Relaxed structures from a DFT study of one Pd atom on free-standing monolayer 1T-PtSe2 with one Pt vacancy

They can include metastable forms and reference structures, such as a clean host or a free molecule. Learned potentials proposed many of the starting structures, and made any amorphous part.

A slab (PdPt15Se32), relaxed in r2SCAN+rVV10:
48
Lattice="14.737 0 0 -7.3685 12.7626 0 0 0 17" pbc="T T F"
Se 1.915 1.11 6.42
Se 12.781 1.092 6.366
Se 5.507 1.024 6.503
Se 9.216 1.03 6.51
Se 0.005 4.218 6.485
Se 3.687 4.223 6.492
Se 7.375 4.22 6.513
Se 11.037 4.219 6.504
Se -1.857 7.409 6.485
Se 1.847 7.417 6.487
Se -3.758 10.595 6.497
Se -0.002 10.603 6.494
Se 3.762 10.579 6.527
Se 5.557 7.49 6.569
Se 9.184 7.453 6.55
Se 7.397 12.507 7.542
Pt 12.9 3.141 7.79
Pt 1.831 3.154 7.836
Pt 5.522 3.159 7.821
Pt 11.05 6.344 7.833
Pt -0.003 6.352 7.804
Pt 3.686 6.351 7.822
Pt -1.876 9.542 7.801
Pt 1.863 9.54 7.813
Pt -3.71 12.732 7.811
Pt -0.007 12.725 7.829
Pt 3.697 12.724 7.804
Pt 9.21 3.153 7.853
Pt 7.365 6.348 7.858
Pt 9.197 9.514 7.91
Pt 5.531 9.513 7.977
Se -0.069 2.013 9.112
Se -1.825 5.258 9.133
Se 1.823 5.278 9.143
Se -0.011 8.473 9.137
Se -1.887 11.661 9.134
Se 1.868 11.666 9.14
Se 3.679 2.093 9.159
Se 7.358 2.087 9.161
Se 11.108 2.058 9.172
Se 5.514 5.279 9.16
Se 9.216 5.28 9.174
Se -3.62 8.448 9.183
Se 3.597 8.439 9.206
Se 7.382 8.472 9.215
Se -5.517 11.626 9.164
Se 5.485 11.693 9.221
Pd 13.117 0.941 10.634

A slab (PdPt15Se32), relaxed in r2SCAN+rVV10:
48
Lattice="14.737 0 0 -7.3685 12.7626 0 0 0 17" pbc="T T F"
Se 12.803 1.053 6.412
Se 1.933 1.093 6.463
Se 0.023 4.224 6.49
Se 3.675 4.205 6.55
Se 11.012 4.237 6.506
Se -1.858 7.406 6.517
Se 1.853 7.407 6.516
Se -3.752 10.596 6.542
Se -0.002 10.602 6.529
Se 3.751 10.593 6.537
Se 5.508 1.018 6.556
Se 9.236 1.023 6.562
Se 7.362 4.215 6.557
Se 5.545 7.443 6.581
Se 9.161 7.467 6.576
Pt 12.89 3.139 7.746
Se 7.387 12.484 7.657
Pt 0.007 6.351 7.831
Pt -1.872 9.537 7.84
Pt 1.873 9.537 7.831
Pt 1.825 3.149 7.871
Pt 5.518 3.151 7.877
Pt 9.207 3.157 7.879
Pt 3.677 6.34 7.866
Pt 7.36 6.346 7.898
Pt 11.033 6.349 7.855
Pt 5.531 9.508 7.938
Pt 9.192 9.519 7.945
Pt -3.703 12.724 7.869
Pt 0.003 12.72 7.871
Pt 3.715 12.717 7.862
Se -0.041 2.073 9.163
Se 3.672 2.088 9.209
Se 7.366 2.083 9.203
Se 11.093 2.107 9.193
Se -1.827 5.282 9.165
Se 1.812 5.272 9.184
Se 5.51 5.276 9.208
Se 9.215 5.283 9.206
Se -3.621 8.442 9.217
Se 3.606 8.437 9.222
Se 0 8.47 9.168
Se 7.359 8.478 9.223
Se -5.493 11.609 9.236
Se 5.503 11.601 9.226
Se -1.871 11.651 9.182
Se 1.878 11.651 9.18
Pd -1.579 3.269 10.588

A slab (PdPt15Se32), relaxed in r2SCAN+rVV10:
48
Lattice="14.737 0 0 -7.3685 12.7626 0 0 0 17" pbc="T T F"
Se 1.937 1.05 6.397
Se 5.507 1.023 6.432
Se 9.237 1.024 6.432
Se 12.808 1.049 6.398
Se 0.004 4.21 6.433
Se 3.677 4.212 6.45
Se 11.067 4.212 6.449
Se -1.849 7.41 6.435
Se 1.856 7.41 6.435
Se 0.004 10.593 6.438
Se 7.372 4.25 6.454
Se 5.562 7.455 6.503
Se 9.182 7.454 6.503
Se -3.74 10.605 6.466
Se 3.747 10.605 6.467
Se 7.372 12.556 7.657
Pt 1.839 3.138 7.77
Pt 12.905 3.137 7.77
Pt 5.534 3.154 7.757
Pt 9.21 3.154 7.757
Pt 0.004 6.347 7.752
Pt 3.686 6.342 7.778
Pt 11.058 6.342 7.778
Pt 7.372 6.355 7.835
Pt -1.861 9.539 7.758
Pt 1.869 9.539 7.758
Pt -3.677 12.732 7.79
Pt 0.004 12.726 7.752
Pt 3.684 12.732 7.79
Pt 5.525 9.521 7.858
Pt 9.22 9.52 7.857
Se 0.004 2.042 9.058
Se 3.695 2.101 9.109
Se 7.372 2.088 9.078
Se 11.049 2.101 9.109
Se -1.819 5.266 9.086
Se 1.827 5.266 9.086
Se 5.517 5.27 9.117
Se 9.227 5.27 9.117
Se -3.609 8.44 9.137
Se 3.616 8.44 9.137
Se 0.004 8.464 9.089
Se -1.849 11.661 9.091
Se 1.856 11.661 9.091
Se 7.372 8.552 9.171
Se -5.455 11.543 9.255
Se 5.463 11.545 9.254
Pd 7.372 10.779 10.603

A slab (PdPt15Se32), relaxed in r2SCAN+rVV10:
48
Lattice="14.737 0 0 -7.3685 12.7626 0 0 0 17" pbc="T T F"
Se 2.285 1.139 6.873
Se 12.447 1.139 6.873
Se -0.002 4.225 7.005
Se 3.765 4.276 7.134
Se 10.967 4.276 7.134
Se 5.574 1.054 7.169
Se 9.158 1.054 7.169
Se 7.366 4.313 7.234
Se -1.853 7.41 7.198
Se 1.849 7.41 7.198
Se -0.002 10.61 7.218
Se -3.71 10.547 7.31
Se 3.706 10.547 7.309
Se 5.532 7.516 7.362
Se 9.201 7.516 7.362
Se -0.002 0.051 7.499
Pt 1.882 3.123 8.31
Pt 12.85 3.123 8.31
Pt 5.547 3.188 8.514
Pt 9.185 3.188 8.514
Pt -0.002 6.299 8.455
Pt 3.663 6.324 8.549
Pt 11.069 6.325 8.549
Pt -3.62 12.735 8.515
Pt 3.616 12.735 8.514
Pt 7.366 6.407 8.631
Pt -1.825 9.506 8.565
Pt 1.821 9.506 8.565
Pt -0.002 12.723 8.56
Pt -5.365 9.485 8.828
Pt 5.36 9.485 8.828
Pd 7.366 11.173 9.066
Se -0.002 1.824 9.295
Se 3.675 2.131 9.778
Se 11.058 2.131 9.778
Se -1.784 5.147 9.761
Se 1.78 5.147 9.761
Se 7.366 2.108 9.866
Se 5.508 5.284 9.893
Se 9.225 5.284 9.893
Se -0.002 8.38 9.869
Se -1.845 11.654 9.884
Se 1.841 11.654 9.883
Se -3.457 8.319 10.019
Se 3.452 8.32 10.018
Se 7.366 8.52 10.069
Se -5.185 11.597 10.127
Se 5.181 11.597 10.127

A slab (PdPt15Se32), relaxed in r2SCAN+rVV10:
48
Lattice="14.737 0 0 -7.3685 12.7626 0 0 0 17" pbc="T T F"
Se 9.209 1.021 6.92
Se 12.781 1.113 6.945
Se 10.998 4.185 6.875
Se -1.849 7.398 6.888
Se 1.84 7.399 6.902
Se 9.144 7.427 6.937
Se -0.003 10.6 6.907
Se 3.612 4.111 7.04
Se 0.02 4.19 7.004
Se 7.314 4.198 6.963
Se 5.534 7.471 6.997
Se 3.745 10.577 6.983
Se 5.403 1 7.052
Se -3.726 10.607 7.061
Se 1.567 0.803 7.748
Pt 11.031 6.323 8.196
Pt -0.005 6.359 8.25
Pt 1.849 9.527 8.239
Pt 5.498 3.136 8.342
Pt 9.18 3.139 8.257
Pt 12.832 3.196 8.284
Pt 3.666 6.33 8.253
Pt 7.343 6.342 8.281
Pt -1.83 9.503 8.261
Pt 0 12.715 8.251
Pt 3.688 12.722 8.29
Pt 1.788 3.208 8.508
Pt 9.311 9.369 8.462
Pt 5.413 9.456 8.487
Pt -3.638 12.636 8.55
Pd 7.405 11.189 9.458
Se 7.372 2.066 9.612
Se 11.012 2.1 9.588
Se 5.504 5.295 9.621
Se 9.208 5.279 9.57
Se -1.879 5.361 9.585
Se 1.833 5.389 9.636
Se 0.016 8.454 9.583
Se 1.827 11.638 9.579
Se -3.495 8.315 9.659
Se 3.489 8.348 9.67
Se 7.35 8.442 9.714
Se -1.7 11.576 9.661
Se 3.729 2.116 9.812
Se 5.078 11.456 9.884
Se 0.795 0.541 10.045
Se -0.236 2.697 9.982
Se -4.891 11.109 10.125

A slab (PdPt15Se32), relaxed in r2SCAN+rVV10:
48
Lattice="14.737 0 0 -7.3685 12.7626 0 0 0 17" pbc="T T F"
Se -1.847 7.396 6.531
Se 1.844 7.396 6.531
Se 5.57 7.371 6.507
Se 9.163 7.371 6.507
Se 5.483 0.976 6.648
Se 9.25 0.976 6.648
Se 3.667 4.131 6.608
Se 7.366 4.136 6.59
Se 11.066 4.13 6.607
Se -3.752 10.602 6.593
Se -0.002 10.585 6.581
Se 3.748 10.603 6.593
Se -0.002 4.193 6.659
Se 1.697 0.947 6.866
Se 13.036 0.947 6.866
Pt 3.704 6.333 7.846
Pt 11.029 6.333 7.846
Pt 5.517 3.105 7.949
Pt 9.216 3.105 7.949
Pt 7.366 6.287 7.876
Pt -0.002 6.365 7.894
Pt -1.871 9.52 7.877
Pt 1.867 9.52 7.876
Pt 5.548 9.467 7.915
Pt 9.185 9.467 7.915
Pt -0.002 12.686 7.941
Pt 1.834 3.173 8.046
Pt 12.899 3.173 8.045
Pt -3.712 12.679 8.014
Pt 3.708 12.679 8.014
Pd 7.366 12.458 8.214
Se 5.518 5.265 9.215
Se 9.215 5.266 9.215
Se -1.889 5.387 9.24
Se 1.885 5.387 9.24
Se -3.659 8.413 9.195
Se 3.655 8.414 9.195
Se 7.367 8.407 9.189
Se -0.002 8.473 9.21
Se 3.682 2.063 9.338
Se 7.366 2.053 9.273
Se 11.051 2.063 9.338
Se -1.837 11.606 9.259
Se 1.833 11.606 9.259
Se -5.429 11.423 9.353
Se 5.425 11.423 9.353
Se -0.002 2.835 9.695
Se -0.005 0.696 10.493

A slab (PdPt15Se32), relaxed in r2SCAN+rVV10:
48
Lattice="14.737 0 0 -7.3685 12.7626 0 0 0 17" pbc="T T F"
Se 1.93 1.09 7.106
Se 12.802 1.09 7.106
Se -1.85 7.406 7.143
Se 1.846 7.406 7.143
Pd 7.366 10.498 7.074
Se -0.002 10.603 7.147
Se 5.499 1.018 7.171
Se 9.233 1.018 7.171
Se -0.002 4.213 7.179
Se 3.678 4.199 7.161
Se 7.366 4.214 7.171
Se 11.054 4.199 7.161
Se 5.554 7.444 7.184
Se 9.179 7.443 7.184
Se -3.75 10.599 7.169
Se 3.746 10.599 7.169
Se 7.366 12.531 8.395
Pt 5.521 3.146 8.496
Pt 9.212 3.146 8.496
Pt 1.834 3.156 8.511
Pt 12.899 3.156 8.511
Pt 3.682 6.341 8.478
Pt 7.366 6.341 8.512
Pt 11.051 6.341 8.478
Pt -0.002 6.353 8.48
Pt -1.86 9.537 8.465
Pt 1.856 9.537 8.465
Pt -3.696 12.721 8.504
Pt -0.002 12.72 8.487
Pt 3.692 12.721 8.504
Pt 5.519 9.512 8.571
Pt 9.213 9.512 8.571
Se 3.682 2.087 9.832
Se 7.366 2.08 9.818
Se 11.051 2.087 9.832
Se -1.845 5.291 9.807
Se 1.841 5.291 9.807
Se 5.515 5.276 9.817
Se 9.217 5.276 9.817
Se -3.628 8.445 9.841
Se 3.624 8.445 9.842
Se -0.002 8.484 9.79
Se -1.862 11.651 9.809
Se 1.858 11.651 9.809
Se -0.002 2.146 9.874
Se 7.366 8.462 9.858
Se -5.428 11.575 9.926
Se 5.423 11.575 9.926

A slab (PdPt15Se32), relaxed in r2SCAN+rVV10:
48
Lattice="14.737 0 0 -7.3685 12.7626 0 0 0 17" pbc="T T F"
Se 5.482 1.029 6.992
Se 9.217 1.029 6.992
Se 1.893 1.075 6.976
Se 12.807 1.075 6.976
Se 3.65 4.166 7.013
Se 7.349 4.207 7.028
Se 11.048 4.166 7.013
Se -1.857 7.393 7.007
Se 1.819 7.393 7.006
Se 5.541 7.436 7.03
Se 9.157 7.436 7.03
Se -3.745 10.582 7.009
Se -0.019 10.579 6.997
Se 3.707 10.582 7.009
Se -0.019 4.196 7.062
Se 7.35 12.368 7.681
Pt 5.503 3.137 8.347
Pt 9.195 3.137 8.347
Pt 3.663 6.327 8.327
Pt 11.036 6.327 8.327
Pt -1.88 9.525 8.324
Pt 1.842 9.525 8.324
Pt -3.708 12.707 8.343
Pt -0.019 12.711 8.317
Pt 3.67 12.708 8.343
Pt 1.808 3.146 8.406
Pt 12.891 3.146 8.406
Pt -0.019 6.339 8.352
Pt 7.349 6.337 8.362
Pt 5.473 9.486 8.421
Pt 9.227 9.486 8.421
Se -1.872 11.66 9.634
Se 1.834 11.66 9.634
Se 3.667 2.064 9.702
Se 7.349 2.068 9.657
Se 11.032 2.064 9.701
Se -1.867 5.277 9.675
Se 1.829 5.277 9.676
Se 5.497 5.269 9.669
Se 9.202 5.269 9.669
Se -3.625 8.421 9.697
Se 3.587 8.421 9.697
Se -0.019 8.461 9.67
Se 7.349 8.481 9.679
Se -5.279 11.482 9.865
Se 5.242 11.483 9.863
Se -0.019 2.494 10.024
Pd 7.351 12.759 9.97

A slab (PdPt15Se32), relaxed in r2SCAN+rVV10:
48
Lattice="14.737 0 0 -7.3685 12.7626 0 0 0 17" pbc="T T F"
Se 7.366 12.595 6.801
Se 2.141 1.128 6.978
Se 12.592 1.128 6.978
Se 5.533 1.054 7.217
Se 9.199 1.053 7.217
Se -0.002 4.158 7.196
Se 3.702 4.234 7.275
Se 11.031 4.234 7.275
Se 7.366 4.257 7.325
Se -1.856 7.375 7.293
Se 1.851 7.375 7.293
Se -3.776 10.536 7.344
Se 3.772 10.537 7.344
Se -0.002 10.563 7.275
Se 5.567 7.488 7.425
Se 9.166 7.488 7.425
Pt 1.833 3.05 8.495
Pt 12.9 3.05 8.495
Pt 5.523 3.152 8.608
Pt 9.21 3.152 8.608
Pt -0.002 6.275 8.573
Pt -1.857 9.503 8.614
Pt 1.853 9.503 8.614
Pt -3.674 12.707 8.577
Pt -0.002 12.705 8.58
Pt 3.67 12.707 8.577
Pt 3.677 6.327 8.655
Pt 11.055 6.327 8.655
Pt 7.366 6.36 8.726
Pt 5.519 9.538 8.856
Pt 9.214 9.538 8.856
Pd 7.366 12.099 9.156
Se -0.002 1.845 9.789
Se 3.667 2.066 9.89
Se 7.366 2.065 9.911
Se 11.066 2.066 9.89
Se -1.8 5.14 9.894
Se 1.796 5.14 9.894
Se -0.002 8.411 9.923
Se -1.855 11.659 9.898
Se 1.85 11.66 9.898
Se 5.508 5.25 9.99
Se 9.225 5.251 9.989
Se -3.607 8.42 10.013
Se 3.603 8.42 10.013
Se 7.366 8.476 10.125
Se -5.215 11.574 10.198
Se 5.211 11.574 10.199

A slab (Pt15Se32), relaxed in r2SCAN+rVV10:
47
Lattice="14.737 0 0 -7.3685 12.7626 0 0 0 17" pbc="T T F"
Se 2.006 1.133 6.822
Se 12.727 1.133 6.822
Se 5.486 1.001 6.909
Se 9.247 1.001 6.909
Se -0.002 4.195 6.903
Se 3.66 4.191 6.916
Se 7.366 4.194 6.908
Se 11.073 4.191 6.916
Se -1.858 7.394 6.853
Se 1.855 7.394 6.853
Se 5.555 7.445 6.939
Se 9.178 7.445 6.938
Se -3.774 10.589 6.889
Se -0.002 10.602 6.855
Se 3.77 10.589 6.889
Pt 5.515 3.133 8.226
Pt 9.218 3.133 8.227
Pt 3.689 6.339 8.208
Pt 7.366 6.325 8.248
Pt 11.044 6.339 8.208
Pt -0.002 6.351 8.187
Pt -1.87 9.532 8.164
Pt 1.866 9.532 8.164
Pt -3.719 12.714 8.242
Pt -0.002 12.717 8.202
Pt 3.715 12.714 8.242
Pt 1.833 3.145 8.265
Pt 12.9 3.145 8.265
Pt 5.555 9.492 8.311
Pt 9.178 9.491 8.311
Se 7.366 2.068 9.54
Se -0.002 8.479 9.496
Se -1.844 11.617 9.545
Se 1.84 11.617 9.545
Se 3.683 2.074 9.574
Se 11.051 2.074 9.574
Se -1.832 5.32 9.555
Se 1.828 5.32 9.555
Se 5.513 5.262 9.554
Se 9.22 5.262 9.553
Se -3.591 8.443 9.574
Se 3.586 8.443 9.574
Se 7.367 8.446 9.594
Se -0.002 2.431 9.739
Se -5.288 11.488 9.684
Se 5.284 11.488 9.685
Se 7.363 12.759 10.178
